Relaxed point defects in SiO2 (P43212)

Each is one defect in a periodic cell, named by the atoms that it adds and removes. Nearby atoms may have rearranged, and its site needn't be the most stable one. Unless it was free, the lattice is the bulk crystal's, which may come from another functional.

Cr in place of one Si atom (CrO48Si23, charge +2), loosely relaxed in r2SCAN:
72
Lattice="-7.5278 -7.5278 0 7.5278 -7.5278 0 0 -7.5278 8.6421" pbc="T T T"
Si 0.644 -6.881 -0.001
Si -2.429 -6.645 0.009
Si 4.945 -6.631 0.026
O -6.65 -8.446 0.422
O 0.883 -8.413 0.426
O -2.834 -7.981 0.802
O 4.731 -8.003 0.794
O -2.715 -12.854 0.919
O -2.757 -5.336 0.887
O 1.029 -13.469 1.293
O 0.928 -10.848 1.348
O 1.028 -5.963 1.264
O 0.963 -3.335 1.362
O -2.882 -10.403 1.752
O 4.657 -10.414 1.75
Si 4.448 -11.951 2.166
Si -3.114 -11.922 2.195
Si 4.669 -8.867 2.167
Si -2.876 -8.845 2.158
Si 1.331 -4.689 2.195
Si 1.351 -12.068 2.264
O -4.644 -12.193 2.595
O 2.893 -12.181 2.59
O -4.23 -8.468 2.947
O 3.319 -8.466 2.944
O -1.552 -16.054 3.036
O -1.581 -8.534 3.063
O 5.34 -12.337 3.438
O -2.197 -12.316 3.451
O 0.44 -12.259 3.54
O 0.453 -4.714 3.53
O 0.885 -15.906 3.863
O 0.881 -8.42 3.875
Si 2.432 -15.937 4.298
Si -0.643 -15.705 4.323
Si 2.429 -8.437 4.276
Si -0.649 -8.172 4.318
Si -0.884 -5.096 4.346
Si -0.912 -12.628 4.366
O -0.892 -14.176 4.767
O -0.849 -6.644 4.778
O -4.729 -14.612 5.101
O 2.811 -14.596 5.11
O -4.808 -9.711 5.209
O 2.743 -9.723 5.189
O -1.005 -16.638 5.577
O -1 -9.083 5.603
O 6.588 -11.76 5.699
O -0.944 -11.739 5.699
O -4.658 -12.159 6.056
O 2.861 -12.168 6.054
Si -4.543 -13.702 6.378
Si 2.835 -13.722 6.447
Si 3.135 -10.638 6.449
Si -1.316 -17.931 6.484
Si -4.423 -10.604 6.48
Si -1.34 -10.388 6.475
O -2.873 -17.935 6.89
O -2.886 -10.398 6.895
O -3.324 -14.123 7.298
O 4.188 -14.094 7.281
O -5.947 -14.03 7.342
O 1.558 -14.027 7.373
O 2.205 -10.233 7.724
O -0.451 -17.886 7.841
O 2.195 -17.809 7.761
O -0.472 -10.325 7.845
O -0.889 -14.174 8.218
O 6.606 -14.175 8.222
Si 0.883 -17.48 8.635
Cr -6.878 -14.404 8.64
Si 0.898 -10.107 8.616

Cr in place of one Si atom (CrO48Si23, atomic moments summing to 1.8 μB), loosely relaxed in r2SCAN:
72
Lattice="-7.5278 -7.5278 0 7.5278 -7.5278 0 0 -7.5278 8.6421" pbc="T T T"
Si 0.679 -6.846 0.002
Si -2.473 -6.64 0.046
Si 0.895 -2.552 0.025
O 0.957 -8.414 0.202
O -6.617 -8.53 0.495
O -2.893 -12.826 0.818
O 4.661 -7.948 0.841
O -2.961 -5.316 0.827
O -2.853 -7.965 0.876
O 1.222 -6.082 1.313
O 0.861 -3.459 1.349
O 1.041 -13.418 1.41
O 0.837 -10.754 1.374
O 4.793 -10.398 1.703
O -2.813 -10.413 1.774
Si -3.123 -11.946 2.147
Si 4.388 -11.9 2.117
Si 1.302 -12.039 2.23
Si -2.831 -8.865 2.206
Si 4.673 -8.861 2.158
Si 1.351 -4.737 2.199
O 2.859 -11.94 2.616
O -4.645 -12.091 2.655
O 3.302 -8.647 2.974
O -1.496 -8.539 3.047
O -1.591 -15.997 3.071
O -4.143 -8.549 3.08
O -2.155 -12.45 3.327
O 5.326 -12.406 3.32
O 0.444 -4.844 3.518
O 0.449 -12.053 3.594
O 0.887 -16.034 3.834
O 0.922 -8.24 3.921
Si 2.41 -15.994 4.35
Si -0.614 -15.682 4.303
Si -0.89 -12.594 4.315
Si 2.465 -8.416 4.324
Si -0.625 -8.14 4.341
Si -0.941 -5.117 4.294
O -0.717 -14.136 4.725
O -0.98 -6.64 4.808
O -4.514 -14.605 5.041
O 2.683 -14.609 5.126
O -4.882 -9.727 5.325
O 2.61 -9.681 5.312
O -1.012 -16.552 5.596
O 6.507 -11.671 5.565
O -0.943 -9.117 5.573
O -1.119 -11.752 5.662
O -4.422 -12.197 6.03
O 2.961 -12.17 5.993
Si -1.338 -17.886 6.439
Si -4.513 -13.757 6.408
Si 2.788 -13.703 6.446
Si -4.376 -10.666 6.527
Si 3.109 -10.646 6.497
Si -1.333 -10.384 6.482
O -2.885 -17.867 6.87
O -2.871 -10.266 6.936
O -5.896 -14.034 7.217
O -3.23 -14.216 7.272
O 4.066 -14.195 7.294
O 1.443 -13.836 7.331
O 2.214 -18.01 7.821
O -0.436 -17.91 7.767
O -0.42 -10.397 7.799
O 2.229 -10.41 7.825
O 6.524 -14.133 8.15
O -0.889 -14.093 8.446
Si 0.887 -17.525 8.6
Cr -6.869 -14.396 8.639
Si 4.973 -14.158 8.618

Cr in place of one Si atom (CrO48Si23, charge -2, atomic moments summing to 3.3 μB), loosely relaxed in r2SCAN:
72
Lattice="-7.5278 -7.5278 0 7.5278 -7.5278 0 0 -7.5278 8.6421" pbc="T T T"
Si 0.659 -6.868 0.001
Cr -6.806 -6.81 0.002
Si -2.521 -6.66 0.042
Si 5.111 -6.495 0.028
O 0.933 -8.446 0.153
O -6.101 -8.566 0.586
O 5.009 -7.95 0.788
O -2.989 -5.306 0.79
O -2.875 -7.958 0.925
O -2.959 -12.93 1.112
O 0.921 -3.567 1.13
O 1.261 -6.156 1.324
O 0.756 -10.791 1.367
O 4.735 -10.406 1.696
O 0.605 -13.486 1.798
O -2.853 -10.414 1.818
Si 4.277 -11.906 2.085
Si 4.743 -8.837 2.087
Si 1.335 -4.741 2.12
Si -2.812 -8.863 2.243
Si 1.127 -12.094 2.296
Si -3.17 -11.92 2.319
O 2.743 -11.985 2.531
O -4.727 -12.032 2.756
O 3.294 -8.526 2.751
O -1.407 -8.537 2.979
O -1.615 -16.086 3.167
O -4.058 -8.546 3.21
O 5.188 -12.426 3.314
O 0.307 -4.8 3.351
O -2.235 -12.234 3.598
O 0.405 -11.794 3.741
O 0.901 -16.049 3.921
O 0.983 -8.226 3.963
Si 2.571 -8.401 4.194
Si -1.014 -5.097 4.213
Si -0.607 -15.637 4.331
Si -0.584 -8.131 4.316
Si 2.428 -16.069 4.429
Si -0.873 -12.48 4.448
O -0.697 -14.068 4.68
O -0.992 -6.623 4.724
O -4.268 -14.652 4.9
O 2.816 -9.765 5.041
O 2.725 -14.75 5.294
O -4.894 -9.87 5.32
O 6.502 -11.58 5.429
O -1.036 -9.137 5.482
O -1.014 -16.457 5.669
O 3.025 -12.256 5.886
O -0.998 -11.757 5.89
O -4.459 -12.314 6.112
Si -4.566 -13.931 6.346
Si 3.132 -10.699 6.32
Si -1.34 -17.865 6.4
Si 2.788 -13.721 6.524
Si -4.38 -10.779 6.555
Si -1.312 -10.311 6.558
O -2.892 -17.905 6.825
O -5.957 -14.455 6.846
O -2.881 -10.323 6.949
O -3.261 -14.3 7.273
O 1.375 -13.795 7.323
O 3.965 -14.134 7.511
O 2.118 -10.492 7.525
O -0.436 -17.935 7.718
O 2.216 -18.039 7.845
O -0.427 -10.044 7.859
O 6.494 -13.635 8.056
O -0.917 -14.112 8.492
Si 0.863 -17.577 8.599
Si 1.031 -9.947 8.614

Cr in place of one Si atom (CrO48Si23, charge -1, atomic moments summing to 2.7 μB), loosely relaxed in r2SCAN:
72
Lattice="-7.5278 -7.5278 0 7.5278 -7.5278 0 0 -7.5278 8.6421" pbc="T T T"
Si 0.664 -6.861 0
Si -2.507 -6.649 0.031
Si 0.925 -2.478 0.015
O 0.943 -8.435 0.151
O -6.529 -8.521 0.567
O -3.027 -5.307 0.765
O -2.871 -12.829 0.874
O -2.914 -7.94 0.91
O 4.782 -7.936 0.857
O 1.24 -6.125 1.314
O 0.88 -3.506 1.265
O 0.79 -10.725 1.411
O 0.758 -13.387 1.647
O 4.79 -10.418 1.683
O -2.808 -10.396 1.784
Si 4.331 -11.912 2.078
Si 4.692 -8.876 2.142
Si -3.114 -11.931 2.176
Si -2.812 -8.852 2.228
Si 1.355 -4.747 2.157
Si 1.207 -12.02 2.308
O 2.808 -11.944 2.584
O -4.651 -12.083 2.652
O 3.264 -8.671 2.869
O -1.43 -8.495 2.984
O -1.628 -16.072 3.156
O -4.075 -8.582 3.186
O 5.286 -12.461 3.257
O -2.163 -12.371 3.396
O 0.412 -4.842 3.455
O 0.438 -11.852 3.734
O 0.901 -16.055 3.854
O 0.955 -8.195 3.981
Si -0.972 -5.112 4.236
Si -0.596 -15.667 4.316
Si 2.522 -8.408 4.273
Si -0.61 -8.124 4.33
Si 2.414 -16.027 4.406
Si -0.882 -12.536 4.367
O -0.668 -14.102 4.663
O -0.998 -6.625 4.788
O -4.321 -14.616 4.907
O 2.684 -14.642 5.184
O 2.691 -9.694 5.237
O -4.935 -9.769 5.385
O 6.473 -11.601 5.456
O -1.015 -9.152 5.493
O -0.966 -16.484 5.664
O -1.15 -11.79 5.767
O 2.973 -12.179 5.997
O -4.423 -12.248 6.064
Si -4.497 -13.851 6.334
Si -1.324 -17.867 6.418
Si 2.777 -13.702 6.485
Si 3.125 -10.639 6.465
Si -1.35 -10.365 6.499
Si -4.387 -10.724 6.566
O -2.868 -17.861 6.86
O -5.865 -14.306 6.989
O -2.892 -10.267 6.959
O -3.204 -14.268 7.236
O 1.398 -13.817 7.326
O 4.016 -14.184 7.378
O -0.413 -17.972 7.736
O 2.225 -10.386 7.764
O -0.411 -10.285 7.786
O 2.22 -18.077 7.88
O 6.533 -14.043 8.074
O -0.91 -14.107 8.495
Si 0.877 -17.559 8.614
Cr -6.803 -14.328 8.641
Si 5.048 -14.127 8.624

Cr in place of one Si atom (CrO48Si23, charge +1, atomic moments summing to 0.9 μB), relaxed in r2SCAN:
72
Lattice="-7.5278 -7.5278 0 7.5278 -7.5278 0 0 -7.5278 8.6421" pbc="T T T"
Si 0.67 -6.855 -0.001
Si -2.457 -6.655 0.018
Si 4.975 -6.641 0.009
O 0.921 -8.413 0.309
O -6.559 -8.467 0.425
O 4.739 -7.999 0.814
O -2.904 -5.317 0.801
O -2.851 -12.857 0.872
O -2.853 -7.967 0.859
O 1.133 -6.002 1.288
O 1.004 -13.454 1.373
O 0.824 -10.798 1.378
O 0.88 -3.368 1.356
O 4.773 -10.423 1.748
O -2.785 -10.417 1.762
Si 4.41 -11.945 2.116
Si 1.301 -12.05 2.247
Si -3.121 -11.933 2.172
Si -2.839 -8.866 2.191
Si 4.693 -8.876 2.166
Si 1.33 -4.682 2.194
O -4.655 -12.08 2.628
O 2.861 -12.044 2.574
O 3.32 -8.584 2.95
O -4.175 -8.588 3.042
O -1.569 -16.004 3.069
O -1.535 -8.503 3.057
O 5.323 -12.463 3.33
O -2.183 -12.414 3.386
O 0.433 -4.753 3.52
O 0.444 -12.146 3.587
O 0.894 -15.934 3.825
O 0.91 -8.324 3.865
Si 2.417 -15.984 4.338
Si -0.615 -15.676 4.319
Si 2.45 -8.434 4.288
Si -0.62 -8.144 4.325
Si -0.93 -5.111 4.304
Si -0.909 -12.607 4.353
O -0.797 -14.146 4.779
O -0.88 -6.634 4.817
O -4.618 -14.61 5.055
O 2.777 -14.618 5.117
O -4.934 -9.728 5.315
O 2.647 -9.711 5.251
O -0.972 -16.59 5.588
O 6.47 -11.702 5.598
O -0.947 -9.096 5.577
O -1.063 -11.735 5.689
O 2.973 -12.182 6.022
O -4.518 -12.191 6.071
Si -4.524 -13.751 6.396
Si 2.843 -13.726 6.447
Si -1.336 -17.895 6.452
Si -4.417 -10.641 6.53
Si 3.124 -10.645 6.47
Si -1.349 -10.362 6.477
O -2.887 -17.841 6.88
O -2.896 -10.28 6.897
O -3.275 -14.23 7.268
O 4.154 -14.182 7.286
O -5.931 -14.049 7.265
O 1.52 -13.927 7.348
O 2.213 -17.954 7.846
O -0.436 -17.912 7.784
O 2.201 -10.367 7.769
O -0.469 -10.322 7.827
O 6.583 -14.078 8.215
O -0.888 -14.129 8.337
Cr 0.665 -21.913 8.64
Si 0.872 -17.509 8.628
Si 0.887 -10.076 8.633

Zn in place of one Si atom (O48Si23Zn, charge -2), loosely relaxed in r2SCAN:
72
Lattice="-7.5278 -7.5278 0 7.5278 -7.5278 0 0 -7.5278 8.6421" pbc="T T T"
Si 0.68 -6.846 0.003
O -0.895 -6.548 0.027
Si 0.906 -2.588 0.048
Si -2.504 -6.612 0.081
O -6.632 -8.679 0.629
O 4.513 -5.225 0.725
O -3.05 -5.288 0.824
O -2.926 -7.938 0.903
O 4.611 -7.835 0.974
O 0.754 -3.704 1.233
O 1.369 -6.244 1.337
O 0.878 -10.628 1.406
O 0.949 -13.325 1.547
O 4.803 -10.366 1.656
O -2.799 -10.38 1.818
Si -3.135 -11.936 2.092
Si 4.347 -11.849 2.105
Si -2.804 -8.83 2.232
Si 4.655 -8.85 2.192
Si 1.37 -4.842 2.162
Si 1.273 -11.981 2.257
O -4.654 -12.045 2.648
O 2.851 -11.827 2.672
O 3.268 -8.766 3.014
O -1.407 -8.474 2.971
O -1.636 -16.067 3.176
O -2.128 -12.501 3.217
O -4.045 -8.516 3.208
O 5.338 -12.378 3.264
O 0.461 -4.976 3.483
O 0.427 -11.828 3.655
O 0.899 -16.132 3.844
O 0.959 -8.132 4.026
Si -0.882 -12.556 4.247
Si -0.579 -15.675 4.308
Si -0.615 -8.105 4.34
Si -0.946 -5.117 4.252
Si 2.406 -16.003 4.395
Si 2.507 -8.406 4.385
O -0.606 -14.101 4.62
O -1.073 -6.626 4.798
O -4.286 -14.63 4.984
O 2.543 -14.592 5.16
O 6.546 -11.572 5.443
O -4.862 -9.717 5.387
O 2.57 -9.663 5.402
O -1.005 -9.159 5.477
O -1.257 -11.785 5.608
O -0.943 -16.464 5.679
O -4.311 -12.208 5.979
O 3.008 -12.181 6.006
Si -1.3 -17.86 6.418
Si -4.455 -13.79 6.384
Si -1.326 -10.407 6.445
Si 2.682 -13.687 6.483
Si -4.327 -10.71 6.543
Si 3.121 -10.656 6.546
O -2.851 -17.855 6.829
O -2.842 -10.254 6.982
O -5.803 -14.134 7.077
O -3.106 -14.176 7.245
O 1.282 -13.685 7.311
O 3.821 -14.314 7.405
O -0.411 -17.979 7.749
O -0.31 -10.473 7.661
O 2.241 -18.105 7.829
O 2.299 -10.51 7.907
O 6.373 -14.111 8.006
Zn 0.635 -21.941 8.636
Si 0.916 -17.557 8.569
O 0.981 -15.948 8.62
Si 4.937 -14.138 8.587

Zn in place of one Si atom (O48Si23Zn), loosely relaxed in r2SCAN:
72
Lattice="-7.5278 -7.5278 0 7.5278 -7.5278 0 0 -7.5278 8.6421" pbc="T T T"
Si 0.743 -6.792 0
Zn 0.169 -14.916 0.097
Si -2.324 -6.459 0.179
Si 4.752 -6.59 0.276
O -1.215 -13.854 0.351
O 1.035 -8.347 0.353
O 1.773 -13.541 0.715
O 4.065 -5.189 0.721
O -2.658 -7.909 0.786
O 1.329 -10.877 1.04
O 4.266 -7.807 1.24
O 0.58 -3.362 1.213
O 1.146 -5.949 1.314
O -2.506 -5.261 1.255
Si 1.474 -12.256 1.819
O -2.797 -10.352 1.774
O 4.306 -10.313 1.985
Si -3.376 -11.832 2.064
Si -2.775 -8.783 2.127
Si 1.161 -4.553 2.135
Si 4.355 -11.872 2.406
Si 4.51 -8.785 2.482
O -4.876 -11.736 2.642
O 0.215 -12.56 2.75
O 2.822 -12.327 2.691
O -4.145 -8.315 2.848
O 6.041 -8.662 3.001
O -2.414 -12.574 3.142
O -1.484 -8.476 3.053
O 0.26 -4.675 3.454
O 3.515 -8.38 3.693
O 0.96 -15.989 3.833
O 5.183 -12.067 3.762
Si -0.969 -12.698 3.851
O 0.911 -8.336 4.103
Si 2.529 -16.005 4.198
Si -0.577 -15.719 4.249
Si -0.664 -8.102 4.387
Si -0.955 -5.001 4.442
O -0.825 -14.149 4.543
Si 2.355 -8.496 4.806
O -0.953 -6.569 4.799
O -4.55 -9.875 4.867
O -0.846 -11.553 4.977
O 2.862 -14.801 5.197
O 2.459 -9.95 5.502
O -0.951 -16.551 5.573
O -1.145 -9.018 5.623
O -0.801 -19.208 5.796
O -5.031 -14.851 5.919
O -4.79 -12.244 5.92
O 3.329 -12.406 6.001
Si -4.349 -10.708 6.22
Si -1.262 -10.537 6.166
Si -1.266 -17.834 6.509
Si 2.989 -13.897 6.513
Si 3.214 -10.906 6.577
O -2.793 -10.746 6.654
Si -4.727 -13.572 6.825
O -2.836 -17.842 6.86
O 1.594 -13.912 7.335
O 2.255 -17.578 7.373
O 4.185 -14.47 7.437
O -0.29 -10.754 7.418
O -3.344 -13.715 7.599
O -0.392 -17.714 7.85
O -5.989 -13.181 7.916
O 2.329 -11.001 7.917
O -0.809 -14.022 8.28
O 1.226 -8.745 8.348
Si 0.939 -10.304 8.382
Si 1.063 -17.39 8.453

Zn in place of one Si atom (O48Si23Zn, charge +2, atomic moments summing to 3.4 μB), relaxed in r2SCAN:
72
Lattice="-7.5278 -7.5278 0 7.5278 -7.5278 0 0 -7.5278 8.6421" pbc="T T T"
Zn 0.713 -14.35 0.017
Si 0.687 -6.868 0.024
Si -2.457 -6.647 0.044
O 0.939 -8.442 0.188
O -6.388 -8.632 0.497
O -2.874 -7.976 0.84
O 4.789 -7.962 0.829
O -3.016 -5.334 0.802
O -2.892 -12.818 0.855
O 1.294 -6.156 1.34
O 0.856 -3.578 1.295
O 0.81 -10.755 1.404
O 1.028 -13.383 1.616
O 4.774 -10.417 1.687
O -2.793 -10.398 1.793
Si 4.414 -11.926 2.102
Si -3.102 -11.91 2.2
Si 4.673 -8.879 2.152
Si -2.83 -8.839 2.199
Si 1.371 -4.81 2.221
Si 1.292 -11.934 2.368
O 2.869 -11.97 2.638
O -4.628 -12.1 2.67
O 3.242 -8.647 2.852
O -1.498 -8.477 3.029
O -1.649 -16.04 3.145
O -4.15 -8.537 3.065
O 5.348 -12.432 3.298
O -2.122 -12.428 3.353
O 0.458 -4.884 3.529
O 0.445 -11.925 3.724
O 0.868 -16.03 3.779
O 0.915 -8.196 3.945
Si 2.47 -8.413 4.241
Si 2.386 -15.999 4.319
Si -0.614 -15.685 4.323
Si -0.642 -8.126 4.346
Si -0.937 -5.126 4.306
Si -0.89 -12.576 4.386
O -0.689 -14.127 4.716
O -4.394 -14.633 4.945
O -0.996 -6.637 4.863
O 2.65 -14.619 5.117
O 2.635 -9.69 5.216
O -4.924 -9.739 5.299
O 6.509 -11.652 5.551
O -0.973 -9.139 5.551
O -0.934 -16.533 5.655
O -1.182 -11.783 5.748
O -4.45 -12.203 6.018
O 2.936 -12.176 5.989
Si -4.369 -13.778 6.294
Si -1.331 -17.881 6.445
Si 2.741 -13.714 6.429
Si 3.124 -10.638 6.409
Si -4.425 -10.644 6.521
Si -1.387 -10.371 6.493
O -2.896 -17.845 6.826
O -2.927 -10.251 6.945
O -5.798 -14.037 7.088
O -3.149 -14.233 7.22
O 4.009 -14.217 7.314
O 1.421 -13.831 7.344
O 2.196 -10.382 7.735
O 2.15 -18.062 7.806
O -0.494 -17.959 7.818
O -0.481 -10.33 7.828
O 6.46 -13.858 8.147
O -0.873 -14.057 8.512
Si 0.844 -17.547 8.601
Si 4.896 -14.145 8.63
Si 0.881 -10.198 8.636

Zn in place of one Si atom (O48Si23Zn, charge +4), loosely relaxed in r2SCAN:
72
Lattice="-7.5278 -7.5278 0 7.5278 -7.5278 0 0 -7.5278 8.6421" pbc="T T T"
Si 5.185 -6.569 0.114
O 0.793 -8.406 0.378
O 0.446 -1.01 0.414
O -2.723 -5.216 0.737
O -2.467 -12.727 0.912
O -2.797 -7.852 0.867
O 4.964 -7.916 0.921
O 1.433 -13.483 1.082
O 1.044 -10.811 1.301
O 0.792 -5.93 1.3
O 1.086 -3.281 1.256
O 4.6 -10.363 1.762
O -3.024 -10.302 1.775
Zn 1.464 -15.166 1.903
Si 1.388 -12.162 2.06
Si -3.109 -11.867 2.138
Si 4.484 -11.927 2.089
Si 1.323 -4.656 2.127
Si -2.918 -8.76 2.184
Si 4.688 -8.83 2.226
O -4.628 -12.32 2.401
O 2.938 -12.234 2.55
O 3.303 -8.35 2.903
O -4.397 -8.308 2.858
O -1.58 -16.192 3.225
O 0.385 -12.463 3.271
O 5.421 -12.404 3.295
O -1.786 -8.484 3.273
O -2.286 -12.197 3.483
O 0.505 -4.53 3.507
O 0.89 -15.642 3.817
O 0.796 -8.508 3.808
Si -0.908 -12.579 4.226
Si 2.352 -8.524 4.185
Si -0.833 -5.017 4.282
Si 2.443 -15.881 4.375
Si -0.673 -15.627 4.418
Si -0.668 -8.117 4.379
O -1.05 -14.101 4.757
O -0.695 -6.553 4.755
O 2.743 -9.861 4.984
O -4.892 -9.79 5.042
O 2.638 -7.208 5.154
O 2.932 -14.674 5.285
O -0.747 -11.589 5.47
O 6.469 -11.639 5.59
O -0.732 -16.536 5.725
O -0.979 -8.968 5.73
O -4.802 -12.214 6.038
Si -4.322 -13.693 6.145
O 3.043 -12.177 6.164
Si -4.484 -10.625 6.372
Si 3.14 -10.587 6.372
Si -1.334 -10.404 6.382
Si -1.311 -17.853 6.487
Si 3.017 -13.721 6.595
O -2.912 -10.532 6.653
O -2.889 -17.687 6.793
O -3.367 -14.173 7.272
O 4.405 -14.101 7.37
O 1.726 -13.974 7.524
O 2.093 -10.081 7.526
O 2.168 -17.706 7.628
O -0.56 -10.567 7.798
O -0.481 -17.964 7.864
O 0.052 -7.614 7.94
O -0.884 -14.155 8.073
O -0.564 -21.599 8.484
Si 0.813 -10.15 8.475
Si 0.881 -17.48 8.589
Si 0.628 -14.382 8.631
Si -2.397 -14.113 8.601

Zn in place of one Si atom (O48Si23Zn, charge -1, atomic moments summing to 0.9 μB), loosely relaxed in r2SCAN:
72
Lattice="-7.5278 -7.5278 0 7.5278 -7.5278 0 0 -7.5278 8.6421" pbc="T T T"
O 0.991 -8.406 0.004
Si 0.693 -6.833 0.004
O -0.881 -6.536 0.004
Si 0.882 -2.609 0.007
Si -2.484 -6.618 0.072
O -6.733 -8.661 0.586
O 4.565 -5.223 0.719
O -3.048 -5.299 0.809
O -2.927 -7.944 0.882
O 4.615 -7.844 1.005
O 1.36 -6.195 1.331
O 0.761 -3.636 1.253
O 0.863 -10.605 1.423
O 0.91 -13.275 1.462
O 4.786 -10.381 1.657
O -2.758 -10.38 1.808
Si -3.12 -11.926 2.088
Si 4.347 -11.871 2.097
Si 1.265 -11.955 2.246
Si 4.651 -8.876 2.218
Si -2.797 -8.828 2.218
Si 1.369 -4.806 2.171
O -4.645 -12.019 2.623
O 2.84 -11.872 2.649
O 3.263 -8.773 3.027
O -1.415 -8.435 2.96
O -1.629 -16.101 3.188
O -2.133 -12.523 3.211
O -4.054 -8.541 3.183
O 5.333 -12.392 3.263
O 0.457 -4.933 3.489
O 0.427 -11.877 3.641
O 0.913 -16.105 3.818
O 0.943 -8.143 4.025
Si -0.893 -12.578 4.245
Si -0.568 -15.69 4.314
Si -0.629 -8.095 4.334
Si -0.951 -5.105 4.258
Si 2.418 -16.007 4.39
Si 2.486 -8.416 4.387
O -0.621 -14.117 4.623
O -1.048 -6.612 4.823
O -4.333 -14.629 4.998
O 2.586 -14.596 5.154
O -4.878 -9.723 5.388
O 2.551 -9.668 5.405
O 6.519 -11.585 5.471
O -1.04 -9.153 5.464
O -1.269 -11.79 5.592
O -0.902 -16.474 5.69
O -4.358 -12.219 6.003
O 3.033 -12.171 6.03
Si -1.299 -17.854 6.432
Si -4.426 -13.797 6.397
Si -1.355 -10.41 6.417
Si 2.717 -13.687 6.474
Si 3.13 -10.64 6.549
Si -4.351 -10.709 6.551
O -2.852 -17.813 6.839
O -2.858 -10.27 6.981
O -5.749 -14.176 7.168
O -3.079 -14.188 7.228
O 1.331 -13.694 7.318
O 3.889 -14.303 7.383
O -0.32 -10.472 7.628
O 2.229 -18.102 7.845
O -0.417 -17.981 7.77
O 2.299 -10.459 7.911
O 6.395 -14.212 8.048
Si 0.908 -17.538 8.58
Zn -6.887 -14.411 8.638
Si 4.918 -14.161 8.625

Zn in place of one Si atom (O48Si23Zn, charge +1, atomic moments summing to 2.6 μB), loosely relaxed in r2SCAN:
72
Lattice="-7.5278 -7.5278 0 7.5278 -7.5278 0 0 -7.5278 8.6421" pbc="T T T"
Si -2.458 -6.698 0.093
Zn 0.907 -2.41 0.145
O 0.975 -8.263 0.176
O -6.418 -8.088 0.363
O -2.866 -12.77 0.743
O 1.036 -13.142 0.938
O -2.588 -8.083 0.907
O 4.688 -7.892 0.943
O -2.599 -5.433 1.077
O 0.695 -5.937 1.301
O 1.093 -10.582 1.377
O 4.643 -10.419 1.644
O 0.679 -3.459 1.737
O -3.115 -10.448 1.915
Si -3.219 -12.034 2.133
Si 1.361 -12.017 2.068
Si 4.448 -11.923 2.202
Si 4.647 -8.901 2.189
Si -2.796 -8.912 2.268
Si 1.218 -4.885 2.396
O -4.729 -12.423 2.582
O 2.887 -12.158 2.554
O 5.959 -8.674 3.096
O 3.313 -8.642 3.056
O -4.033 -8.257 3.071
O -1.463 -8.86 3.185
O -2.235 -12.547 3.293
O 0.391 -12.228 3.325
O 5.347 -12.118 3.53
O 0.961 -15.991 3.655
O 0.468 -5.011 3.798
O 0.924 -8.096 3.96
Si -0.536 -15.77 4.244
Si -0.897 -12.689 4.18
Si 2.453 -15.922 4.282
Si 2.447 -8.406 4.384
Si -0.626 -8.194 4.392
Si -1.007 -5.161 4.478
O -0.741 -14.222 4.651
O -1.227 -6.735 4.748
O -4.787 -9.763 5.099
O -4.461 -14.673 5.181
O 2.547 -14.634 5.237
O 2.477 -9.725 5.329
O -1.021 -11.745 5.476
O -0.695 -16.701 5.551
O -0.738 -9.116 5.716
O 6.543 -11.831 5.838
O -4.488 -12.195 6.033
O 3.147 -12.182 5.972
Si -4.383 -10.628 6.397
Si 3.187 -10.641 6.448
Si -1.288 -10.463 6.401
Si -1.236 -17.898 6.491
Si -4.646 -13.732 6.466
Si 2.819 -13.675 6.492
O -2.824 -17.69 6.708
O -2.844 -10.298 6.774
O -6.163 -13.939 7.047
O 4.068 -14.275 7.317
O 1.501 -13.606 7.428
O 2.199 -17.803 7.646
O -3.587 -14.144 7.597
O -0.545 -10.658 7.843
O -0.441 -17.839 7.893
O 2.433 -10.496 7.888
O -0.991 -14.179 8.052
O 6.538 -14.159 8.185
Si 0.585 -21.695 8.438
Si 0.543 -14.272 8.526
Si 0.951 -17.385 8.584
Si 4.985 -14.163 8.629

Zn in place of one Si atom (O48Si23Zn, charge +3, atomic moments summing to 0.9 μB), loosely relaxed in r2SCAN:
72
Lattice="-7.5278 -7.5278 0 7.5278 -7.5278 0 0 -7.5278 8.6421" pbc="T T T"
Si 5.202 -6.579 0.101
O 0.814 -8.404 0.384
O 0.467 -1.006 0.445
O -2.755 -5.221 0.742
O -2.482 -12.732 0.898
O -2.81 -7.858 0.86
O 4.944 -7.914 0.919
O 1.473 -13.466 1.081
O 1.05 -10.808 1.301
O 0.787 -5.938 1.305
O 1.084 -3.291 1.254
O 4.616 -10.365 1.75
O -3.031 -10.307 1.773
Zn 1.469 -15.162 1.892
Si 1.413 -12.147 2.074
Si -3.113 -11.878 2.129
Si 4.472 -11.924 2.098
Si 1.316 -4.662 2.126
Si -2.919 -8.763 2.177
Si 4.688 -8.838 2.217
O -4.632 -12.324 2.399
O 2.94 -12.198 2.602
O 3.31 -8.357 2.912
O -4.39 -8.308 2.865
O -1.579 -16.194 3.219
O -1.773 -8.484 3.247
O 0.378 -12.472 3.254
O 5.431 -12.402 3.284
O -2.288 -12.208 3.47
O 0.516 -4.532 3.513
O 0.892 -15.647 3.815
O 0.8 -8.506 3.804
Si -0.909 -12.583 4.217
Si 2.352 -8.529 4.187
Si -0.832 -5.014 4.278
Si 2.443 -15.879 4.376
Si -0.674 -15.632 4.412
Si -0.668 -8.118 4.371
O -1.045 -14.106 4.749
O -0.702 -6.555 4.743
O 2.74 -9.855 5.002
O -4.887 -9.786 5.047
O 2.635 -7.205 5.153
O 2.919 -14.669 5.288
O -0.752 -11.602 5.465
O 6.478 -11.642 5.59
O -0.731 -16.541 5.718
O -0.996 -8.973 5.705
O -4.799 -12.213 6.036
Si -4.329 -13.694 6.149
O 3.04 -12.172 6.172
Si -4.476 -10.623 6.377
Si 3.143 -10.583 6.387
Si -1.322 -10.405 6.371
Si -1.305 -17.861 6.489
Si 3.005 -13.716 6.603
O -2.904 -10.538 6.648
O -2.884 -17.684 6.799
O -3.373 -14.174 7.273
O 4.39 -14.106 7.371
O 1.705 -13.965 7.518
O 2.098 -10.076 7.542
O 2.174 -17.706 7.629
O -0.55 -10.552 7.786
O -0.475 -17.962 7.863
O 0.048 -7.615 7.948
O -0.895 -14.167 8.078
O -0.583 -21.59 8.493
Si 0.808 -10.124 8.488
Si 0.88 -17.475 8.591
Si 0.618 -14.387 8.634
Si -2.404 -14.107 8.609
